Relaxed surfaces of Hf2GaN (P63/mmc)

Miller indices refer to the conventional cell with roughly a = 3.2 Å, c = 14.0 Å. A slab's termination, or an adsorbate's site, needn't be the most stable one. Unless it was free, the lattice is the bulk crystal's, which may come from another functional.

A (10-11) slab (16 Ga, 32 Hf and 16 N atoms), relaxed in r2SCAN:
64
Lattice="3.2017 0 0 0 28.2639 0 0 0 25.8755" pbc="T T F"
N 0 6.984 7.787
Ga 1.601 3.041 8.071
Ga 0 17.248 8.063
Hf 0 0.719 8.31
Hf 1.601 14.922 8.332
Hf 1.601 7.892 8.631
Hf 0 22 8.742
N 0 13.498 8.772
N 1.601 27.562 8.767
Hf 0 5.277 8.928
Hf 1.601 19.419 9.08
Hf 1.601 12.185 9.547
Hf 0 26.253 9.551
Ga 0 9.875 10.013
Ga 1.601 23.94 10.049
N 1.601 6.298 10.148
N 0 20.438 10.265
Ga 0 2.667 10.444
Ga 1.601 16.844 10.474
Hf 1.601 0.317 10.895
Hf 0 14.486 10.927
Hf 0 7.305 11.397
Hf 1.601 21.438 11.433
N 1.601 13.024 11.564
N 0 27.12 11.555
Hf 1.601 4.645 11.713
Hf 0 18.801 11.779
Hf 0 11.624 12.269
Hf 1.601 25.747 12.298
Ga 1.601 9.277 12.707
Ga 0 23.408 12.771
N 0 5.687 12.888
N 1.601 19.856 12.988
Ga 1.601 2.136 13.104
Ga 0 16.266 13.169
Hf 1.601 13.919 13.607
Hf 0 28.061 13.578
Hf 1.601 6.742 14.096
Hf 0 20.899 14.162
N 0 12.519 14.311
N 1.601 26.687 14.321
Hf 0 4.106 14.442
Hf 1.601 18.238 14.479
Hf 1.601 11.057 14.948
Hf 0 25.227 14.98
Ga 0 8.699 15.402
Ga 1.601 22.877 15.432
N 1.601 5.105 15.61
N 0 19.246 15.728
Ga 0 1.604 15.826
Ga 1.601 15.669 15.862
Hf 0 13.359 16.329
Hf 1.601 27.555 16.324
Hf 0 6.124 16.796
Hf 1.601 20.267 16.947
Hf 1.601 3.544 17.134
N 1.601 12.046 17.104
N 0 26.246 17.108
Hf 0 17.651 17.244
Hf 0 10.622 17.543
Hf 1.601 24.824 17.565
Ga 1.601 8.295 17.813
Ga 0 22.502 17.805
N 1.601 18.56 18.089

A (10-13) slab (20 Ga, 40 Hf and 20 N atoms), relaxed in r2SCAN:
80
Lattice="3.2017 0 0 0 32.3244 0 0 0 26.8866" pbc="T T F"
N 0 5.77 7.624
Hf 0 3.943 8.46
Ga 1.601 9.403 8.548
Hf 1.601 20.095 8.493
Ga 0 25.438 8.547
Hf 1.601 6.595 8.587
N 1.601 13.352 8.613
N 0 29.418 8.562
Hf 1.601 30.921 8.621
Hf 0 14.845 8.691
Ga 0 0.929 8.907
Hf 0 11.851 8.901
Ga 1.601 17.186 8.923
Hf 0 22.638 8.892
Hf 1.601 27.927 8.874
N 1.601 4.589 9.805
N 0 20.653 9.907
Ga 0 8.009 10.716
Hf 1.601 2.465 10.761
Hf 0 18.634 10.831
Ga 1.601 24.108 10.839
Hf 0 29.593 10.921
Hf 1.601 13.463 10.975
N 0 11.905 11.091
N 1.601 28.023 11.055
Hf 0 26.476 11.238
Ga 1.601 31.978 11.244
Hf 0 5.162 11.258
Hf 1.601 10.366 11.254
Ga 0 15.833 11.33
Hf 1.601 21.29 11.319
N 0 3.105 12.199
N 1.601 19.247 12.291
Hf 0 1.063 13.158
Ga 1.601 6.512 13.219
Hf 1.601 17.22 13.245
Hf 0 12.042 13.334
Ga 0 22.679 13.27
Hf 1.601 28.191 13.282
N 1.601 10.454 13.443
N 0 26.616 13.443
Hf 1.601 3.688 13.642
Hf 0 8.866 13.552
Hf 1.601 25.041 13.605
Ga 0 30.553 13.617
Ga 1.601 14.395 13.667
Hf 0 19.845 13.729
N 1.601 1.661 14.595
N 0 17.803 14.688
Ga 0 5.075 15.556
Hf 1.601 10.542 15.632
Hf 0 15.746 15.629
Ga 1.601 21.254 15.643
Hf 0 26.756 15.648
Hf 1.601 31.942 15.568
N 0 9.003 15.796
N 1.601 25.209 15.832
Hf 1.601 7.444 15.912
Hf 0 23.64 15.966
Ga 1.601 29.125 16.047
Hf 0 2.274 16.056
Hf 1.601 18.443 16.126
Ga 0 12.899 16.17
N 0 0.254 16.979
N 1.601 16.319 17.081
Ga 1.601 3.722 17.964
Hf 0 9.057 17.986
Ga 0 19.979 17.98
Hf 1.601 25.306 18.012
Hf 0 30.595 17.994
Hf 0 6.063 18.196
N 1.601 7.556 18.273
Ga 1.601 11.505 18.339
Hf 1.601 14.313 18.299
Hf 1.601 22.312 18.266
N 0 23.814 18.324
Ga 0 27.795 18.339
Hf 1.601 0.813 18.393
Hf 0 16.964 18.426
N 0 15.138 19.263

A (0001) slab (2 Ga, 4 Hf and 2 N atoms), relaxed in r2SCAN with the first 3 atoms held:
8
Lattice="3.2017 0 0 -1.6009 2.7728 0 0 0 26.6584" pbc="T T F"
Ga 1.601 0.924 12.23
Hf 0 1.849 14.429
N 0 0 15.694
Hf 1.601 0.924 7.515
N 0 0 8.78
Hf 0 1.849 10.023
Hf 1.601 0.924 16.974
Ga 0 1.849 19.187

A (10-12) slab (8 Ga, 16 Hf and 8 N atoms), relaxed in r2SCAN:
32
Lattice="3.2017 0 0 0 14.9257 0 0 0 25.2149" pbc="T T F"
Hf 1.601 7.128 7.683
Hf 1.601 14.252 8.434
Ga 0 1.658 8.607
N 0 12.769 8.604
N 1.601 5.579 8.941
Ga 0 8.99 9.108
Hf 1.601 11.335 9.138
Hf 1.601 3.673 9.887
Hf 0 6.303 10.204
Ga 1.601 0.819 10.893
Hf 0 13.334 10.885
N 0 4.4 11.312
N 1.601 11.8 11.292
Hf 0 10.308 11.749
Ga 1.601 7.94 11.876
Hf 0 2.537 12.501
Hf 1.601 5.178 12.714
Ga 0 14.7 13.339
Hf 1.601 12.332 13.466
N 1.601 3.315 13.903
N 0 10.84 13.923
Ga 0 6.895 14.322
Hf 1.601 9.306 14.33
Hf 1.601 1.412 15.01
Hf 0 4.041 15.328
Hf 0 11.305 16.077
Ga 1.601 13.65 16.106
N 0 2.136 16.274
Ga 1.601 6.057 16.608
N 1.601 9.871 16.611
Hf 0 8.388 16.781
Hf 0 0.586 17.532

A (31-42) slab (28 Ga, 56 Hf and 28 N atoms), relaxed in r2SCAN with the first 46 atoms held:
112
Lattice="11.5439 0 0 -5.328 13.9423 0 0 0 26.3376" pbc="T T F"
Hf 0.888 7.748 11.206
Ga 5.772 9.962 11.194
N 7.548 6.462 11.322
N -0.888 13.433 11.322
Ga 9.324 2.962 11.449
Hf 2.664 5.176 11.437
Hf 11.1 0.72 11.716
Hf 0.888 12.119 11.692
Hf -2.22 7.663 11.971
Ga 2.664 9.877 11.959
N 4.44 6.377 12.086
N -3.996 13.348 12.086
Ga 6.216 2.878 12.213
Hf -0.444 5.091 12.201
Hf 7.992 0.636 12.48
Hf -2.22 12.034 12.456
Hf 6.216 7.578 12.735
Ga -0.444 9.792 12.723
N 1.332 6.292 12.85
N 4.44 13.264 12.85
Ga 3.108 2.793 12.978
Hf 7.992 5.006 12.966
Hf 4.884 0.551 13.245
Hf 6.216 11.949 13.22
Hf 3.108 7.494 13.499
Ga -3.552 9.707 13.487
N -1.776 6.208 13.615
N 1.332 13.179 13.615
Ga 0 2.708 13.742
Hf 4.884 4.922 13.73
Hf 1.776 0.466 14.009
Hf 3.108 11.865 13.985
Hf 0 7.409 14.264
Ga 4.884 9.623 14.252
N 6.66 6.123 14.379
N -1.776 13.094 14.379
Ga 8.436 2.623 14.506
Hf 1.776 4.837 14.494
Hf 0 11.78 14.749
Hf 10.212 0.381 14.773
Hf 8.436 7.324 15.028
Ga 1.776 9.538 15.016
N 3.552 6.038 15.143
N -4.884 13.009 15.143
Ga 5.328 2.538 15.271
Hf -1.332 4.752 15.259
N 0.07 7.069 7.758
Hf 3.543 0.983 8.075
Ga 1.975 3.312 8.058
Hf 1.76 8.055 8.143
N -0.148 13.653 8.344
Hf 3.659 5.676 8.419
N 8.48 6.97 8.522
Ga 10.309 3.214 8.695
Hf 1.604 12.539 8.664
Hf 0.5 0.995 8.771
Hf -1.348 8.01 8.891
Hf 0.45 5.493 9.03
N -3.12 13.579 8.965
N 5.282 6.725 9.158
Ga 3.124 10.233 9.191
Hf 8.945 0.879 9.458
Ga 7.237 3.146 9.453
Hf -1.37 12.304 9.495
Hf 7.037 7.827 9.632
Ga 0.405 10.138 9.554
Ga 4.119 3.18 9.739
N 5.373 13.565 9.749
Hf 8.855 5.399 9.805
N 2.228 6.645 9.758
Hf 5.758 0.876 10.161
Hf -4.427 12.314 10.201
N -0.899 6.559 10.498
Hf 3.994 7.853 10.461
Ga -2.823 10.012 10.471
N 2.206 13.505 10.527
Ga 0.905 3.074 10.703
Hf 5.76 5.262 10.677
Hf 4.024 12.227 10.867
Hf 2.663 0.834 10.969
Hf -3.107 11.666 15.493
Hf 7.08 0.285 15.611
Hf 5.327 7.228 15.829
Ga -1.345 9.424 15.787
N 0.442 5.931 15.879
N 3.569 12.934 15.937
Hf 7.093 4.639 16.027
Ga 2.322 2.501 16.059
Hf 3.974 0.181 16.268
Hf 5.343 11.61 16.311
Hf 2.192 7.113 16.55
N 8.866 5.846 16.662
Ga 7.005 9.306 16.743
N 0.399 12.878 16.722
Hf 4.05 4.68 16.801
Ga -0.77 2.374 16.881
Hf 0.936 0.156 16.971
Ga 3.836 9.337 17.035
Hf 2.16 11.618 17.015
Ga 8.081 2.31 17.274
N 5.805 5.753 17.349
Hf -0.878 7.026 17.322
Hf 0.877 4.529 17.51
N -2.641 12.838 17.511
Hf -0.931 11.491 17.699
Ga 0.818 9.27 17.824
Hf 4.191 13.901 17.793
Hf 7.499 6.822 18.028
N 5.929 12.768 18.139
Hf 9.44 4.472 18.252
Hf -3.977 11.495 18.403
Ga -2.37 9.168 18.466

A (31-43) slab (28 Ga, 56 Hf and 28 N atoms), relaxed in r2SCAN with the first 41 atoms held:
112
Lattice="11.5439 0 0 -2.22 14.048 0 0 0 25.7466" pbc="T T F"
N 2.22 13.29 10.977
Ga 9.324 2.702 11.293
Hf 0.888 7.493 11.311
Hf 3.996 11.958 11.275
Hf 11.1 0.448 11.438
Hf 2.664 4.913 11.401
N 7.548 6.203 11.356
Ga 5.772 9.705 11.419
N -0.888 13.164 11.735
Hf 0.888 11.831 12.033
Ga 6.216 2.575 12.052
N 4.44 6.077 12.115
Hf 9.324 7.367 12.07
Hf 7.992 0.322 12.196
Hf -0.444 4.786 12.16
Ga 2.664 9.578 12.178
N 7.548 13.038 12.494
Ga 3.108 2.449 12.81
Hf 6.216 7.241 12.828
Hf 9.324 11.705 12.792
Hf 7.992 4.66 12.918
N 1.332 5.95 12.873
Ga -0.444 9.452 12.937
Hf 4.884 0.196 12.955
N 4.44 12.911 13.253
Ga 0 2.323 13.569
N 9.768 5.824 13.632
Hf 3.108 7.115 13.587
Hf 6.216 11.579 13.551
Hf 1.776 0.07 13.713
Hf 4.884 4.534 13.677
Ga 7.992 9.326 13.695
N 1.332 12.785 14.011
Ga 8.436 2.196 14.327
Hf 0 6.988 14.345
Hf 3.108 11.453 14.309
Hf 1.776 4.408 14.436
N 6.66 5.698 14.39
Ga 4.884 9.199 14.454
Hf 7.992 13.991 14.472
N -1.776 12.659 14.77
Hf 3.529 0.942 7.813
N 0.106 7.031 7.816
Ga 1.942 3.238 7.901
N 2.952 13.712 8.007
Hf 1.781 8 8.285
Hf 4.687 12.566 8.272
Hf 3.635 5.557 8.427
Hf 0.484 0.874 8.509
Ga 10.316 3.103 8.571
N 8.506 6.831 8.56
N -0.029 13.582 8.62
Ga 5.914 10.103 8.804
Hf 0.464 5.376 9.007
Hf 10.199 7.865 8.982
Ga 3.361 10.13 9.129
Hf 1.724 12.322 9.082
Hf 8.933 0.725 9.196
N 5.29 6.513 9.196
Ga 7.254 2.994 9.328
N 8.477 13.489 9.404
Ga 4.088 3.01 9.619
Hf 7.014 7.658 9.642
Hf 8.862 5.227 9.789
N 2.224 6.48 9.824
Hf -1.315 12.219 9.797
Hf 5.754 0.71 9.893
Ga 0.415 9.942 9.891
N 5.311 13.405 10.191
Ga 0.898 2.859 10.54
N -0.893 6.352 10.532
Hf 4.024 7.67 10.528
Hf 7.132 12.101 10.456
Ga 8.906 9.829 10.646
Hf 2.65 0.607 10.698
Hf 5.764 5.029 10.654
Hf -0.001 11.295 15.048
Hf 8.432 6.832 15.129
Ga 5.191 2.062 15.189
Hf 10.194 4.274 15.207
N 3.555 5.568 15.154
Ga 1.765 9.056 15.187
Hf 4.855 13.846 15.311
N 6.665 12.538 15.553
Ga 2.326 1.985 15.903
N 0.429 5.429 15.883
Hf 5.325 6.731 15.874
Hf 8.436 11.194 15.864
Hf 7.073 4.112 15.96
Hf 1.75 13.689 15.965
Ga 10.07 8.881 16.168
N 3.521 12.422 16.337
N 8.857 5.292 16.645
Hf 2.201 6.582 16.607
Hf 5.281 11.134 16.567
Ga 10.771 1.821 16.704
Ga 7.034 8.841 16.731
Hf -1.289 13.639 16.656
Hf 4.034 4.146 16.756
Ga 8.07 1.732 17.067
N 0.46 12.347 17.132
Ga 3.907 8.777 17.235
Hf 2.18 10.994 17.233
Hf 0.877 3.942 17.438
N 5.813 5.17 17.362
Hf -0.872 6.411 17.38
Hf 7.291 13.401 17.461
N 9.026 12.254 17.749
Ga 0.755 8.667 17.882
Hf -0.879 10.963 17.949
Hf 7.452 6.193 18.049
Hf 9.394 3.862 18.169

A (21-31) slab (20 Ga, 40 Hf and 20 N atoms), relaxed in r2SCAN with the first 30 atoms held:
80
Lattice="8.4709 0 0 3.0253 13.8968 0 0 0 25.3631" pbc="T T F"
Ga 1.21 3.191 10.722
Hf 3.025 0.972 10.905
Hf 9.681 7.907 11.079
Hf 3.025 5.357 11.236
N 7.866 13.581 11.158
Hf 9.681 12.292 11.41
Ga 3.025 10.074 11.593
N 4.841 6.593 11.68
Ga 6.656 3.112 11.767
Hf 8.471 0.893 11.95
Hf 6.656 7.828 12.124
N 4.841 13.502 12.203
Hf 8.471 5.278 12.281
Hf 6.656 12.213 12.456
Ga 8.471 9.995 12.638
N 1.815 6.514 12.725
Ga 3.63 3.033 12.812
Hf 5.446 0.814 12.995
Hf 3.63 7.749 13.169
N 10.286 13.423 13.248
Hf 5.446 5.199 13.326
Hf 3.63 12.134 13.501
Ga 5.446 9.915 13.683
N 7.261 6.435 13.77
Ga 9.076 2.954 13.857
Hf 2.42 0.735 14.04
Hf 9.076 7.67 14.214
N 7.261 13.344 14.293
Hf 2.42 5.12 14.371
Hf 9.076 12.055 14.546
N 8.556 7.058 7.714
Hf 3.685 1.091 7.927
Ga 2.084 3.375 7.988
Hf 1.779 8.096 7.952
Hf 3.743 5.744 8.133
N 8.359 13.719 8.092
Hf 10.118 12.604 8.313
N 5.416 6.844 8.672
Hf 0.663 1.054 8.835
Ga 3.2 10.323 8.799
Ga 7.384 3.302 8.916
Hf 7.206 7.968 8.917
Hf 9.072 5.544 9.035
N 5.483 13.7 9.009
Ga 8.95 10.202 9.365
Hf 7.258 12.43 9.406
Ga 4.369 3.306 9.49
N 2.424 6.754 9.552
Hf 6.051 1.04 9.836
Hf 4.235 8.004 10.045
N 10.887 13.649 10.081
Hf 6.044 5.44 10.197
Hf 4.252 12.391 10.305
Ga 6.063 10.14 10.521
N 7.856 6.676 10.57
Ga 2.386 9.837 14.729
N 4.243 6.355 14.813
Ga 5.955 2.902 14.959
Hf 7.849 0.656 15.157
Hf 6.05 7.582 15.287
Hf 7.847 5.016 15.422
N 4.241 13.277 15.367
Hf 6.052 11.975 15.617
N 9.653 6.25 15.847
Hf 4.844 0.574 16.047
Ga 7.757 9.711 15.975
Ga 3.179 2.825 16.101
Hf 2.988 7.499 16.284
N 9.651 13.223 16.448
Hf 4.875 5.08 16.489
Ga 8.987 2.748 16.648
Ga 4.684 9.715 16.551
Hf 2.967 11.967 16.61
N 6.675 6.171 16.817
Hf 1.99 0.411 17.133
Hf 8.401 7.291 17.291
Hf 1.906 4.969 17.44
N 6.77 13.189 17.369
Ga 10.07 9.645 17.535
Hf 8.427 11.925 17.529
